Relaxed crystal structures

AsTeI (P21/m), relaxed in r2SCAN+D4:
{"group": "P2_1/m", "cell": {"a": 7.095, "b": 4.054, "c": 6.967, "beta": 91.56}, "sites": [["As", "2e", 0.2267, 0.25, 0.0017], ["Te", "2e", 0.9148, 0.25, 0.768], ["I", "2e", 0.5993, 0.25, 0.2698]]}

GaTeI (Pnnm), relaxed in r2SCAN+D4:
{"group": "Pnnm", "cell": {"a": 6.144, "b": 16.733, "c": 4.142}, "sites": [["Ga", "4g", 0.0279, 0.3042, 0], ["Te", "4g", 0.2624, 0.1719, 0], ["I", "4g", 0.2737, 0.4259, 0]]}

AsTeI (P3m1), relaxed in r2SCAN+D4:
{"group": "P3m1", "cell": {"a": 4.049, "c": 6.816}, "sites": [["As", "1a", 0, 0, 0], ["Te", "1c", "2/3", "1/3", 0.7747], ["I", "1b", "1/3", "2/3", 0.2864]]}

GaTeI (P3m1), relaxed in r2SCAN+D4:
{"group": "P3m1", "cell": {"a": 4.146, "c": 7.096}, "sites": [["Te", "1a", 0, 0, 0], ["Ga", "1b", "1/3", "2/3", 0.1687], ["I", "1b", "1/3", "2/3", 0.519]]}

GaSeI (P3m1), relaxed in r2SCAN+D4:
{"group": "P3m1", "cell": {"a": 3.902, "c": 6.893}, "sites": [["Se", "1a", 0, 0, 0], ["Ga", "1b", "1/3", "2/3", 0.155], ["I", "1b", "1/3", "2/3", 0.513]]}

HfNI (Pmmn), relaxed in r2SCAN+D4:
{"group": "Pmmn", "origin": 2, "cell": {"a": 4.096, "b": 3.703, "c": 9.548}, "sites": [["Hf", "2b", 0.25, 0.75, 0.0872], ["N", "2a", 0.25, 0.25, 0.9733], ["I", "2a", 0.25, 0.25, 0.3267]]}

TiNI (Pmmn), relaxed in r2SCAN+D4:
{"group": "Pmmn", "origin": 2, "cell": {"a": 3.927, "b": 3.522, "c": 9.136}, "sites": [["Ti", "2b", 0.25, 0.75, 0.0768], ["N", "2a", 0.25, 0.25, 0.9667], ["I", "2a", 0.25, 0.25, 0.3168]]}

ThNI (P4/nmm), relaxed in r2SCAN+D4:
{"group": "P4/nmm", "origin": 2, "cell": {"a": 4.11, "c": 9.405}, "sites": [["Th", "2c", 0.25, 0.25, 0.1209], ["N", "2a", 0.75, 0.25, 0], ["I", "2c", 0.25, 0.25, 0.6679]]}

GaTeI (P-3m1), relaxed in r2SCAN+D4:
{"group": "P-3m1", "cell": {"a": 4.148, "c": 14.205}, "sites": [["Te", "2d", "1/3", "2/3", 0.1265], ["Ga", "2d", "2/3", "1/3", 0.2112], ["I", "2d", "2/3", "1/3", 0.3854]]}

GaTeI (P21/c), relaxed in r2SCAN+D4:
{"group": "P2_1/c", "cell": {"a": 8.466, "b": 7.321, "c": 7.977, "beta": 120.09}, "sites": [["Ga", "4e", 0.9545, 0.1964, 0.8599], ["Te", "4e", 0.1615, 0.1455, 0.2417], ["I", "4e", 0.6627, 0.3736, 0.7652]]}

GaTeI (Pnma), relaxed in r2SCAN+D4:
{"group": "Pnma", "cell": {"a": 17.014, "b": 4.163, "c": 6.001}, "sites": [["Ga", "4c", 0.3074, 0.25, 0.0449], ["Te", "4c", 0.1751, 0.25, 0.2719], ["I", "4c", 0.4309, 0.25, 0.2798]]}
